Relaxed structures from a DFT study of the intrinsic stacking fault on (111) in a random diamond-cubic Si0.917Ge0.083 alloy

They can include metastable forms and reference structures, such as a clean host or a free molecule. Learned potentials proposed many of the starting structures, and made any amorphous part.

The alloy (Ge12Si132), relaxed in r2SCAN:
144
Lattice="11.5854 -6.6889 0 0 13.3777 0 1.9309 1.1148 18.9596" pbc="T T T"
Si 7.694 -2.205 0.353
Si 11.606 -2.218 0.381
Si 1.93 1.117 0.378
Si 5.79 1.12 0.377
Si 9.653 1.113 0.383
Si 3.873 4.448 0.376
Si 7.728 4.444 0.379
Si 11.589 4.452 0.38
Si 1.926 7.816 0.371
Ge 5.798 7.807 0.386
Si 9.662 7.771 0.389
Si 3.852 11.16 0.383
Ge 7.71 -2.23 2.743
Si 11.565 -2.248 2.729
Si 1.93 1.118 2.74
Si 5.791 1.119 2.738
Si 9.658 1.119 2.746
Si 3.897 4.439 2.729
Si 7.727 4.456 2.739
Si 11.587 4.463 2.741
Si 1.934 7.843 2.723
Si 9.654 7.788 2.746
Si 3.856 11.156 2.744
Si 5.79 7.797 2.781
Si 11.579 -4.467 3.533
Si 5.763 -1.094 3.548
Si 9.672 -1.106 3.538
Si 3.864 2.226 3.532
Si 7.721 2.23 3.53
Si 11.588 2.239 3.524
Ge 1.938 5.577 3.498
Si 5.801 5.564 3.542
Si 9.654 5.566 3.529
Si 3.862 8.93 3.539
Si 1.928 12.268 3.532
Si 7.726 8.888 3.553
Si 11.58 -4.47 5.914
Si 5.79 -1.111 5.92
Si 9.65 -1.145 5.911
Si 3.863 2.225 5.911
Si 7.697 2.244 5.905
Si 11.609 2.25 5.897
Ge 1.931 5.577 5.948
Si 5.798 5.572 5.92
Si 9.65 5.572 5.904
Si 3.868 8.93 5.916
Si 7.724 8.91 5.926
Si 1.938 12.271 5.913
Si 11.558 -2.256 6.728
Si 7.716 -2.237 6.708
Si 1.932 1.12 6.703
Si 5.789 1.115 6.71
Ge 9.656 1.117 6.717
Si 3.891 4.439 6.725
Si 7.726 4.461 6.709
Si 11.586 4.47 6.671
Si 1.938 7.845 6.726
Si 5.789 7.802 6.707
Si 9.653 7.794 6.712
Si 3.866 11.153 6.711
Si 7.727 -2.231 9.091
Si 11.577 -2.231 9.102
Si 5.798 1.115 9.087
Si 9.649 1.107 9.129
Si 1.94 1.153 9.077
Ge 11.558 4.445 9.079
Si 3.867 4.457 9.096
Si 7.715 4.458 9.088
Si 1.932 7.808 9.099
Si 5.788 7.801 9.084
Si 9.649 7.806 9.09
Si 3.898 11.133 9.085
Si 11.583 -4.462 9.878
Si 5.805 -1.112 9.88
Si 9.649 -1.12 9.89
Si 3.876 2.234 9.881
Si 7.72 2.233 9.892
Si 11.583 2.198 9.905
Si 1.93 5.573 9.869
Si 5.79 5.575 9.859
Si 9.62 5.589 9.893
Si 3.865 8.914 9.89
Si 7.715 8.917 9.874
Ge 1.963 12.281 9.901
Si 11.611 -4.48 12.231
Si 5.793 -1.113 12.242
Si 9.65 -1.086 12.244
Si 3.869 2.217 12.239
Si 1.917 5.576 12.229
Si 9.662 5.577 12.249
Si 7.698 8.907 12.232
Si 7.722 2.231 12.252
Si 11.587 2.235 12.258
Ge 5.79 5.572 12.255
Si 3.853 8.924 12.252
Si 1.941 12.261 12.292
Ge 9.654 -3.347 13.032
Si 3.869 -0.001 13.047
Si 7.718 0.005 13.034
Si 11.582 0.007 13.032
Si 1.942 3.341 12.991
Si 9.653 3.347 13.033
Si 3.824 6.7 13.037
Si 7.75 6.699 13.046
Si 11.593 6.683 13.042
Si 1.929 10.032 13.047
Si 5.785 10.036 13.027
Si 5.789 3.313 13.05
Si 9.64 -3.349 15.426
Si 3.87 0.002 15.406
Si 7.722 0.01 15.396
Si 11.574 0.008 15.393
Ge 1.931 3.336 15.385
Si 5.799 3.342 15.407
Si 9.661 3.343 15.394
Si 3.829 6.679 15.39
Si 7.756 6.678 15.398
Si 11.589 6.679 15.402
Si 1.932 10.028 15.407
Si 5.79 10.065 15.384
Si 7.715 -2.215 16.181
Si 11.56 -2.217 16.159
Si 1.933 1.083 16.197
Si 5.795 1.117 16.198
Si 9.651 1.122 16.181
Si 3.882 4.469 16.196
Si 7.736 4.453 16.18
Si 11.587 4.453 16.189
Si 1.919 7.8 16.196
Ge 5.791 7.806 16.179
Si 9.67 7.798 16.197
Si 3.861 11.154 16.183
Si 7.706 -2.196 18.536
Ge 11.582 -2.232 18.544
Si 9.651 1.131 18.543
Si 7.73 4.458 18.54
Si 3.866 11.154 18.543
Si 1.94 1.103 18.556
Si 5.792 1.121 18.556
Si 3.87 4.46 18.555
Si 11.591 4.453 18.553
Si 1.93 7.809 18.558
Si 5.769 7.79 18.571
Si 9.681 7.776 18.55

The alloy (Ge12Si132), relaxed in r2SCAN:
144
Lattice="11.5854 -6.6889 0 0 13.3777 0 -1.9309 1.1148 18.959" pbc="T T T"
Si 3.85 -2.219 0.382
Si 7.695 -2.205 0.355
Si 1.929 1.116 0.377
Si 5.789 1.12 0.382
Si 9.655 1.113 0.377
Si 3.871 4.449 0.373
Si 7.729 4.445 0.382
Si 0.02 4.472 0.383
Si 1.924 7.817 0.375
Ge 5.797 7.809 0.385
Si 9.661 7.77 0.391
Si 0.003 11.14 0.38
Si 3.854 -2.224 2.743
Ge 7.712 -2.229 2.744
Si 1.929 1.115 2.738
Si 5.792 1.118 2.746
Si 9.662 1.119 2.737
Si -0.021 4.444 2.732
Si 3.895 4.44 2.724
Si 7.731 4.457 2.743
Si 1.931 7.844 2.729
Si 9.655 7.788 2.748
Si 0.001 11.151 2.741
Si 5.79 7.8 2.779
Si 1.927 -1.112 3.533
Si 5.76 -1.1 3.547
Si 9.672 -1.1 3.542
Si -0.005 2.223 3.531
Si 3.86 2.228 3.529
Si 7.729 2.226 3.525
Ge 1.939 5.578 3.499
Si 5.799 5.566 3.534
Si 9.661 5.566 3.537
Si -0.001 8.929 3.534
Si 3.862 8.93 3.543
Si 7.727 8.888 3.553
Si 1.933 -1.113 5.912
Si 5.785 -1.142 5.916
Si 9.648 -1.112 5.918
Si -0.008 2.225 5.91
Si 3.838 2.239 5.904
Si 7.752 2.239 5.897
Ge 1.931 5.578 5.949
Si 5.798 5.571 5.909
Si 9.663 5.576 5.916
Si 0.001 8.928 5.911
Si 3.862 8.924 5.921
Si 7.726 8.91 5.925
Si 7.72 -2.236 6.705
Si 1.924 1.116 6.705
Ge 5.795 1.116 6.719
Si 9.664 1.119 6.71
Si -0.033 4.441 6.723
Si 3.891 4.445 6.725
Si 7.731 4.461 6.672
Si 1.928 7.843 6.723
Si 5.79 7.8 6.71
Si 9.656 7.801 6.707
Si 3.858 11.147 6.718
Si 0.005 11.151 6.706
Si 9.665 -5.539 9.079
Si 3.865 -2.23 9.098
Si 7.719 -2.226 9.087
Si 1.935 1.115 9.084
Si 5.786 1.108 9.13
Si 9.657 1.111 9.088
Ge 7.697 4.442 9.08
Si -0.008 4.457 9.094
Si 3.858 4.454 9.097
Si 1.928 7.81 9.093
Si 5.785 7.808 9.089
Si 0.037 11.133 9.081
Si 1.924 5.575 9.848
Si 7.722 -4.458 9.87
Si 1.942 -1.111 9.881
Si 5.791 -1.119 9.887
Si 9.65 -1.115 9.877
Si 0.013 2.234 9.881
Si 3.856 2.23 9.896
Si 7.725 2.194 9.902
Si 5.76 5.591 9.895
Ge 9.687 5.59 9.901
Si -0.001 8.914 9.889
Si 3.855 8.919 9.882
Si 1.932 -1.113 12.243
Si 5.791 -1.086 12.242
Si 9.639 -1.112 12.234
Si 0.009 2.217 12.239
Ge 1.927 5.57 12.247
Si 3.839 8.908 12.238
Si 7.75 8.9 12.226
Si 3.861 2.228 12.254
Si 7.727 2.233 12.256
Si 5.802 5.577 12.25
Si 9.665 5.571 12.293
Si -0.011 8.924 12.251
Ge 5.796 -3.346 13.034
Si 9.667 -3.348 12.991
Si 0.008 -0.001 13.048
Si 3.859 0.003 13.034
Si 7.72 0.008 13.036
Si 1.929 3.313 13.05
Si 5.793 3.346 13.032
Si 9.652 3.343 13.048
Si -0.036 6.7 13.035
Si 3.888 6.697 13.044
Si 7.734 6.686 13.039
Si 1.923 10.036 13.026
Ge 9.655 -3.354 15.385
Si 0.009 0.002 15.407
Si 3.862 0.009 15.396
Si 7.712 0.008 15.396
Si 1.938 3.343 15.407
Si 5.8 3.343 15.393
Si 9.656 3.339 15.407
Si -0.032 6.679 15.388
Si 3.894 6.677 15.397
Si 7.728 6.68 15.4
Si 5.78 10.029 15.427
Si 1.929 10.065 15.383
Si 3.852 -2.215 16.181
Si 7.699 -2.217 16.161
Si 1.933 1.117 16.197
Si 5.787 1.122 16.182
Si 9.643 1.111 16.194
Si 0.019 4.469 16.195
Si 3.875 4.453 16.181
Si 7.724 4.454 16.187
Ge 1.928 7.806 16.178
Si 5.807 7.798 16.196
Si 9.655 7.771 16.198
Si -0.002 11.153 16.182
Si 3.843 -2.195 18.536
Ge 7.719 -2.232 18.546
Si 5.788 1.132 18.544
Si 3.868 4.458 18.543
Si 5.817 7.776 18.55
Si 0.002 11.153 18.542
Si 1.93 1.121 18.557
Si 9.654 1.12 18.555
Si 0.006 4.46 18.554
Si 7.728 4.454 18.55
Si 1.905 7.791 18.571
Si 9.661 7.791 18.556

The alloy (Ge12Si132), relaxed in r2SCAN:
144
Lattice="11.5854 -6.6889 0 0 13.3777 0 0 -2.2296 18.9595" pbc="T T T"
Si 9.662 -5.61 0.39
Si 3.85 -2.219 0.381
Si 7.694 -2.206 0.358
Si 1.93 1.116 0.379
Si 5.789 1.121 0.376
Si 9.655 1.115 0.38
Si 3.873 4.447 0.376
Si 7.729 4.443 0.38
Si 0.021 4.47 0.379
Si 1.924 7.818 0.374
Ge 5.797 7.806 0.385
Si 0.003 11.139 0.38
Si 9.655 -5.592 2.747
Si 3.853 -2.222 2.741
Ge 7.709 -2.229 2.749
Si 11.567 -2.247 2.726
Si 1.929 1.118 2.741
Si 5.79 1.122 2.737
Si 9.661 1.124 2.741
Si 3.898 4.439 2.729
Si 7.73 4.455 2.741
Si 1.933 7.845 2.728
Si 0 11.151 2.741
Si 5.79 7.796 2.778
Si 7.727 -4.494 3.549
Si 11.579 -4.466 3.533
Si 1.925 -1.111 3.53
Si 5.756 -1.092 3.542
Si 9.676 -1.101 3.529
Si 3.862 2.226 3.535
Si 7.722 2.228 3.528
Ge 1.94 5.577 3.494
Si 5.802 5.563 3.542
Si 9.657 5.564 3.536
Si 0.003 8.931 3.536
Si 3.865 8.931 3.541
Si 7.725 -4.496 5.918
Si 11.577 -4.464 5.914
Si 1.925 -1.11 5.909
Si 5.758 -1.094 5.911
Si 9.678 -1.102 5.899
Si 3.862 2.226 5.915
Si 7.721 2.228 5.905
Ge 1.939 5.576 5.943
Si 5.802 5.564 5.92
Si 9.655 5.567 5.915
Si 0.006 8.932 5.915
Si 3.867 8.929 5.919
Si 9.656 -5.588 6.715
Si 3.852 -2.221 6.711
Ge 7.718 -2.227 6.709
Si 11.564 -2.245 6.724
Si 1.927 1.117 6.705
Si 5.792 1.12 6.711
Si 9.659 1.121 6.672
Si 3.893 4.44 6.724
Si 7.73 4.453 6.711
Si 1.937 7.84 6.724
Si 5.788 7.793 6.715
Si 0.001 11.157 6.704
Si 9.652 -5.573 9.094
Si 3.864 -2.228 9.088
Si 7.715 -2.237 9.123
Si 11.581 -2.239 9.097
Si 1.929 1.118 9.085
Si 5.783 1.115 9.089
Ge 9.628 1.099 9.08
Si 3.866 4.453 9.094
Si 7.72 4.463 9.09
Si 1.968 7.795 9.093
Si 5.795 7.8 9.096
Si 0.009 11.186 9.078
Si 7.721 -4.465 9.885
Si 11.584 -4.464 9.88
Si 9.651 -1.15 9.903
Si 1.943 -1.105 9.877
Si 5.787 -1.111 9.89
Si 3.856 2.227 9.86
Si 7.689 2.245 9.892
Si 1.932 5.567 9.878
Si 5.788 5.572 9.882
Si 9.653 5.574 9.875
Ge 0.03 8.938 9.905
Si 3.876 8.924 9.886
Si 11.572 -4.459 12.236
Si 7.722 -4.43 12.241
Si 1.938 -1.124 12.237
Si 7.731 2.233 12.249
Si 1.921 5.579 12.243
Si 5.77 5.564 12.237
Si 9.681 5.556 12.229
Si 3.864 8.922 12.246
Si 5.792 -1.114 12.251
Si 9.656 -1.11 12.256
Ge 3.857 2.224 12.255
Si 0.009 8.918 12.294
Si 5.791 -3.338 13.034
Si 9.651 -3.336 13.034
Si 0.012 -0.003 12.995
Si 7.723 0.003 13.032
Si 11.584 -0.001 13.044
Si 9.662 3.342 13.041
Si 1.894 3.357 13.037
Si 5.818 3.354 13.045
Si 3.853 6.692 13.025
Ge 7.725 6.689 13.034
Si 1.938 10.035 13.046
Si 3.86 -0.032 13.051
Si 5.793 -3.334 15.396
Si 9.643 -3.337 15.395
Ge 0 -0.009 15.389
Si 3.869 -0.003 15.408
Si 7.73 -0.001 15.392
Si 1.899 3.336 15.39
Si 5.824 3.334 15.397
Si 9.658 3.337 15.401
Si 0.001 6.684 15.404
Si 3.859 6.721 15.383
Si 7.71 6.685 15.427
Si 1.939 10.037 15.405
Si 9.629 -5.562 16.162
Si 3.864 -2.229 16.198
Si 7.72 -2.223 16.183
Si 11.573 -2.233 16.195
Si 1.952 1.124 16.195
Si 5.806 1.108 16.179
Si 9.656 1.108 16.185
Ge 3.859 4.461 16.18
Si 7.738 4.453 16.197
Si 1.929 7.809 16.18
Si 5.783 7.818 16.181
Si 0.002 11.115 16.199
Ge 9.65 -5.578 18.547
Si 7.72 -2.214 18.545
Si 5.8 1.113 18.54
Si 9.66 1.109 18.549
Si 1.933 7.808 18.541
Si 5.775 7.836 18.536
Si 3.861 -2.224 18.557
Si 11.584 -2.225 18.557
Si 1.94 1.114 18.554
Si 3.836 4.444 18.573
Si 7.749 4.43 18.55
Si 0.009 11.134 18.557

The alloy (Ge12Si132), relaxed in r2SCAN:
144
Lattice="11.5854 -6.6889 0 0 13.3777 0 -1.9309 1.1148 18.9589" pbc="T T T"
Si 3.849 -2.219 0.385
Si 7.694 -2.204 0.366
Si 1.93 1.115 0.385
Si 5.788 1.12 0.382
Si 9.653 1.114 0.385
Si 3.873 4.447 0.382
Si 7.729 4.446 0.383
Si 0.021 4.471 0.383
Si 1.925 7.817 0.376
Ge 5.798 7.808 0.394
Si 9.661 7.771 0.395
Si 0.002 11.139 0.387
Si 1.93 1.115 2.747
Si 5.788 1.118 2.744
Si 9.658 1.122 2.748
Si -0.018 4.444 2.731
Si 3.897 4.438 2.735
Si 7.729 4.459 2.744
Si 1.933 7.843 2.73
Si -0.001 11.151 2.749
Si 3.85 11.153 2.746
Ge 7.71 -2.226 2.757
Si 5.791 7.799 2.789
Si 9.654 7.79 2.753
Si 5.754 -1.098 3.546
Si 9.677 -1.101 3.538
Si -0.004 2.224 3.531
Si 3.862 2.225 3.536
Si 7.719 2.231 3.524
Ge 1.94 5.578 3.498
Si 5.801 5.565 3.541
Si 9.656 5.569 3.536
Si 0.002 8.927 3.531
Si 3.862 8.929 3.544
Si 1.925 12.264 3.535
Si 7.727 8.891 3.556
Si 7.728 -4.458 5.91
Si 5.756 -1.127 5.897
Si 9.68 -1.128 5.892
Si 0.002 2.221 5.893
Si 3.868 2.221 5.898
Si 7.717 2.26 5.878
Ge 1.939 5.575 5.931
Si 5.801 5.574 5.9
Si 9.657 5.581 5.896
Si 0 8.923 5.889
Si 3.858 8.925 5.905
Si 1.926 12.261 5.896
Si 9.654 3.35 6.648
Si 9.665 -3.35 6.691
Si 0.002 -0.002 6.683
Si 3.85 -0.003 6.697
Ge 7.718 0.002 6.685
Si 1.935 3.307 6.7
Si 5.789 3.35 6.694
Si -0.021 6.709 6.708
Si 3.898 6.708 6.705
Si 7.726 6.689 6.687
Si 1.926 10.035 6.694
Si 5.789 10.032 6.693
Si 5.787 -3.34 9.075
Si 9.659 -3.344 9.07
Si 0.032 0.021 9.058
Si 3.863 0.003 9.074
Si 7.715 -0.009 9.098
Si 1.936 3.338 9.071
Si 5.784 3.343 9.074
Ge 9.654 3.309 9.056
Si -0.003 6.684 9.078
Si 3.869 6.693 9.075
Si 7.695 6.707 9.06
Si 1.934 10.034 9.074
Si 1.935 5.57 9.829
Si 7.72 -4.452 9.854
Si 1.938 -1.112 9.866
Si 5.785 -1.115 9.868
Si 9.652 -1.115 9.869
Si 0.01 2.236 9.863
Si 3.859 2.229 9.872
Si 7.692 2.211 9.881
Si 5.79 5.573 9.869
Ge 9.657 5.607 9.883
Si 0.03 8.898 9.885
Si 3.861 8.918 9.864
Si 1.93 -1.113 12.245
Si 5.787 -1.085 12.242
Si 9.641 -1.114 12.242
Si 0.008 2.218 12.239
Ge 1.929 5.57 12.246
Si 5.807 5.574 12.247
Si 3.838 8.91 12.238
Si 7.749 8.901 12.228
Si 3.865 2.228 12.251
Si 7.72 2.235 12.254
Si 9.661 5.574 12.292
Si -0.008 8.922 12.259
Ge 5.794 -3.344 13.041
Si 9.666 -3.349 13.002
Si 3.856 0.005 13.04
Si 7.718 0.009 13.038
Si 5.791 3.347 13.042
Si 9.649 3.343 13.046
Si -0.034 6.698 13.046
Si 3.892 6.697 13.044
Si 7.732 6.687 13.048
Si 1.924 10.037 13.037
Si 0.005 -0.001 13.051
Si 1.931 3.312 13.051
Ge 9.655 -3.355 15.395
Si 0.007 0.002 15.41
Si 3.861 0.01 15.401
Si 7.712 0.008 15.398
Si 1.939 3.342 15.409
Si 5.799 3.343 15.401
Si 9.655 3.339 15.407
Si -0.029 6.678 15.397
Si 3.895 6.676 15.398
Si 7.728 6.681 15.408
Si 5.779 10.03 15.433
Si 1.93 10.065 15.393
Si 3.854 -2.214 16.189
Si 7.699 -2.216 16.166
Si 1.933 1.116 16.2
Si 5.788 1.121 16.187
Si 9.643 1.111 16.197
Si 0.023 4.466 16.201
Si 3.875 4.453 16.184
Si 7.725 4.453 16.192
Ge 1.932 7.804 16.185
Si 5.808 7.798 16.2
Si 9.657 7.77 16.206
Si -0.003 11.153 16.185
Si 3.845 -2.196 18.544
Si 5.789 1.131 18.549
Si 3.869 4.457 18.545
Si 0.001 11.152 18.545
Ge 7.719 -2.231 18.551
Si 1.929 1.12 18.559
Si 9.653 1.12 18.559
Si 0.009 4.458 18.56
Si 7.729 4.453 18.555
Si 1.908 7.789 18.578
Si 5.817 7.777 18.554
Si 9.663 7.79 18.564

The alloy (Ge12Si132), relaxed in r2SCAN:
144
Lattice="11.5854 -6.6889 0 0 13.3777 0 0 -2.2296 18.959" pbc="T T T"
Si 9.662 -5.606 0.394
Si 3.849 -2.22 0.386
Si 7.694 -2.205 0.365
Si 1.931 1.115 0.384
Si 5.788 1.119 0.382
Si 9.654 1.113 0.386
Si 3.875 4.447 0.382
Si 7.729 4.445 0.383
Si 0.022 4.47 0.385
Si 1.924 7.817 0.378
Ge 5.799 7.807 0.392
Si 0.002 11.138 0.387
Si 3.851 -2.226 2.747
Si 11.569 -2.248 2.732
Si 1.93 1.114 2.746
Si 5.788 1.118 2.744
Si 9.66 1.121 2.748
Si 3.899 4.438 2.736
Si 7.729 4.458 2.744
Si 11.584 4.459 2.75
Si 1.933 7.842 2.731
Si 9.655 -5.588 2.751
Ge 7.711 -2.229 2.756
Si 5.792 7.797 2.787
Si 11.582 -4.467 3.533
Si 1.924 -1.113 3.533
Si 5.756 -1.098 3.544
Si 9.677 -1.102 3.537
Si 3.861 2.224 3.537
Si 7.72 2.23 3.523
Ge 1.941 5.577 3.496
Si 5.802 5.566 3.545
Si 9.656 5.569 3.533
Si 0.002 8.926 3.537
Si 3.864 8.928 3.542
Si 7.728 -4.49 3.556
Si 7.729 -4.461 5.91
Si 1.925 -1.116 5.894
Si 5.758 -1.127 5.894
Si 9.679 -1.129 5.89
Si 0 2.219 5.896
Si 3.866 2.221 5.899
Si 7.717 2.259 5.876
Ge 1.941 5.574 5.928
Si 5.801 5.577 5.906
Si 9.655 5.583 5.892
Si 0 8.922 5.898
Si 3.861 8.923 5.901
Si 9.651 3.355 6.645
Si 5.791 -3.346 6.687
Si 9.663 -3.349 6.69
Si -0.001 -0.005 6.688
Si 3.851 -0.005 6.691
Ge 7.719 0.001 6.688
Si 11.565 0.014 6.707
Si 1.931 3.309 6.702
Si 5.79 3.35 6.689
Si 3.895 6.709 6.71
Si 7.729 6.689 6.7
Si 1.932 10.036 6.688
Si 5.798 -3.339 9.067
Si 9.655 -3.344 9.068
Si 0.005 0.005 9.067
Si 3.864 0 9.067
Si 7.718 -0.006 9.103
Si 1.929 3.333 9.074
Si 5.781 3.342 9.066
Ge 9.625 3.358 9.052
Si -0.001 6.654 9.074
Si 3.867 6.694 9.082
Si 7.716 6.699 9.081
Si 1.967 10.048 9.062
Si 3.857 2.225 9.842
Si 11.582 -4.457 9.862
Si 7.723 -4.448 9.86
Si 1.939 -1.11 9.861
Si 5.786 -1.118 9.872
Si 9.651 -1.121 9.876
Si 7.688 2.217 9.88
Si 1.937 5.562 9.862
Si 5.79 5.568 9.866
Si 9.653 5.608 9.867
Ge 0.031 8.905 9.888
Si 3.878 8.924 9.868
Si 11.57 -4.458 12.237
Si 7.721 -4.425 12.236
Si 1.938 -1.127 12.238
Si 1.92 5.578 12.245
Si 5.77 5.563 12.239
Si 9.681 5.561 12.236
Si 3.863 8.922 12.246
Si 5.792 -1.117 12.251
Si 9.655 -1.11 12.251
Ge 3.858 2.225 12.255
Si 7.731 2.231 12.253
Si 0.009 8.913 12.295
Si 5.79 -3.34 13.041
Si 9.65 -3.334 13.037
Si 0.013 -0.002 13.004
Si 7.722 0.001 13.039
Si 9.663 3.342 13.043
Si 1.894 3.356 13.042
Si 3.853 6.691 13.031
Ge 7.724 6.693 13.04
Si 3.86 -0.034 13.054
Si 11.582 -0.004 13.051
Si 5.819 3.353 13.052
Si 1.937 10.033 13.051
Si 5.793 -3.334 15.401
Si 9.643 -3.335 15.398
Ge 0.002 -0.008 15.397
Si 3.869 -0.003 15.411
Si 7.73 -0.002 15.399
Si 1.899 3.335 15.395
Si 5.825 3.333 15.403
Si 9.658 3.336 15.404
Si 0.001 6.682 15.41
Si 3.859 6.721 15.388
Si 7.709 6.688 15.433
Si 1.938 10.035 15.41
Si 9.629 -5.558 16.166
Si 3.864 -2.228 16.201
Si 7.719 -2.222 16.188
Si 11.573 -2.233 16.2
Si 1.953 1.125 16.201
Si 5.806 1.109 16.184
Si 9.655 1.109 16.191
Ge 3.859 4.462 16.186
Si 7.739 4.455 16.199
Si 1.928 7.809 16.186
Si 5.782 7.82 16.188
Si 0.001 11.116 16.205
Si 7.719 -2.213 18.55
Si 5.8 1.113 18.545
Si 1.932 7.809 18.545
Si 5.775 7.838 18.543
Ge 9.65 -5.574 18.55
Si 3.86 -2.224 18.56
Si 11.584 -2.225 18.561
Si 1.941 1.115 18.56
Si 9.659 1.109 18.555
Si 3.838 4.446 18.579
Si 7.749 4.434 18.552
Si 0.008 11.135 18.563

The alloy (Ge12Si132), relaxed in r2SCAN:
144
Lattice="11.5854 -6.6889 0 0 13.3777 0 1.9309 1.1148 18.9588" pbc="T T T"
Si 7.695 -2.203 0.364
Si 11.607 -2.218 0.384
Si 1.93 1.115 0.386
Si 5.789 1.12 0.381
Si 9.654 1.113 0.385
Si 3.875 4.447 0.381
Si 7.729 4.446 0.383
Si 11.589 4.451 0.387
Si 1.925 7.817 0.378
Ge 5.799 7.808 0.393
Si 9.662 7.772 0.395
Si 3.849 11.159 0.387
Si 11.568 -2.246 2.732
Si 1.93 1.115 2.749
Si 5.79 1.119 2.744
Si 9.66 1.121 2.747
Si 3.899 4.439 2.735
Si 7.729 4.459 2.743
Si 11.586 4.461 2.749
Si 1.933 7.842 2.731
Si 3.851 11.154 2.748
Ge 7.713 -2.226 2.756
Si 5.793 7.799 2.788
Si 9.656 7.791 2.752
Si 11.581 -4.465 3.535
Si 5.757 -1.097 3.544
Si 9.678 -1.101 3.539
Si 3.862 2.225 3.535
Si 7.722 2.231 3.524
Si 11.587 2.237 3.532
Ge 1.94 5.576 3.497
Si 5.802 5.566 3.543
Si 9.656 5.568 3.53
Si 3.863 8.928 3.541
Si 1.924 12.264 3.54
Si 7.728 8.891 3.556
Si 11.585 -4.467 5.898
Si 5.759 -1.127 5.893
Si 9.68 -1.128 5.894
Si 3.867 2.221 5.896
Si 11.583 2.233 5.891
Si 7.721 2.26 5.878
Ge 1.939 5.572 5.931
Si 5.801 5.575 5.903
Si 9.655 5.581 5.887
Si 3.859 8.922 5.9
Si 7.728 8.92 5.91
Si 1.924 12.26 5.904
Si 9.662 -3.348 6.698
Si 3.853 -0.003 6.691
Ge 7.719 0.002 6.687
Si 11.565 0.019 6.709
Si 1.934 3.306 6.705
Si 5.79 3.347 6.688
Si 9.655 3.355 6.653
Si 3.895 6.708 6.706
Si 7.731 6.689 6.69
Si 11.579 6.686 6.682
Si 1.927 10.029 6.69
Si 5.788 10.031 6.688
Si 9.651 -3.337 9.08
Si 3.886 0.013 9.064
Si 7.721 -0.002 9.101
Si 11.583 -0.004 9.08
Si 1.933 3.333 9.078
Si 5.789 3.343 9.065
Ge 9.655 3.346 9.066
Si 3.87 6.689 9.076
Si 7.718 6.695 9.066
Si 11.561 6.708 9.056
Si 1.94 9.999 9.065
Si 5.789 10.036 9.069
Si 5.797 5.57 9.842
Si 11.581 -4.455 9.861
Si 5.794 -1.117 9.87
Si 9.654 -1.11 9.874
Si 3.868 2.23 9.865
Si 7.697 2.22 9.882
Si 11.61 2.211 9.879
Si 1.934 5.57 9.851
Si 9.648 5.608 9.873
Si 3.871 8.913 9.872
Si 7.716 8.921 9.858
Ge 1.929 12.261 9.874
Si 11.61 -4.478 12.233
Si 5.79 -1.115 12.248
Si 9.653 -1.082 12.246
Si 3.871 2.216 12.241
Si 1.919 5.574 12.23
Si 9.667 5.582 12.248
Si 7.699 8.91 12.233
Si 7.723 2.23 12.257
Si 11.59 2.235 12.252
Ge 5.792 5.569 12.255
Si 3.851 8.924 12.253
Si 1.935 12.258 12.287
Ge 9.655 -3.343 13.04
Si 3.863 -0.003 13.049
Si 7.718 0.004 13.041
Si 11.585 0.01 13.037
Si 1.943 3.341 12.999
Si 9.657 3.349 13.033
Si 3.826 6.699 13.042
Si 7.752 6.701 13.048
Si 11.595 6.686 13.05
Si 5.784 10.035 13.036
Si 5.791 3.311 13.058
Si 1.928 10.032 13.053
Si 9.64 -3.347 15.433
Si 3.867 0.001 15.409
Si 7.722 0.009 15.401
Si 11.575 0.009 15.397
Ge 1.931 3.336 15.393
Si 5.799 3.342 15.413
Si 9.662 3.343 15.394
Si 3.83 6.678 15.394
Si 7.756 6.678 15.4
Si 11.59 6.68 15.409
Si 1.932 10.028 15.412
Si 5.79 10.064 15.391
Si 7.713 -2.214 16.189
Si 11.559 -2.216 16.165
Si 1.932 1.082 16.205
Si 5.792 1.115 16.201
Si 9.65 1.122 16.184
Si 3.882 4.468 16.202
Si 7.736 4.453 16.182
Si 11.585 4.452 16.193
Si 1.919 7.8 16.199
Ge 5.79 7.804 16.186
Si 9.669 7.798 16.201
Si 3.859 11.152 16.187
Si 7.706 -2.196 18.544
Ge 11.58 -2.231 18.549
Si 9.65 1.131 18.546
Si 7.73 4.457 18.543
Si 3.863 11.153 18.547
Si 1.939 1.102 18.564
Si 5.79 1.12 18.56
Si 3.87 4.458 18.561
Si 11.59 4.453 18.556
Si 1.929 7.808 18.56
Si 5.769 7.789 18.578
Si 9.679 7.777 18.554
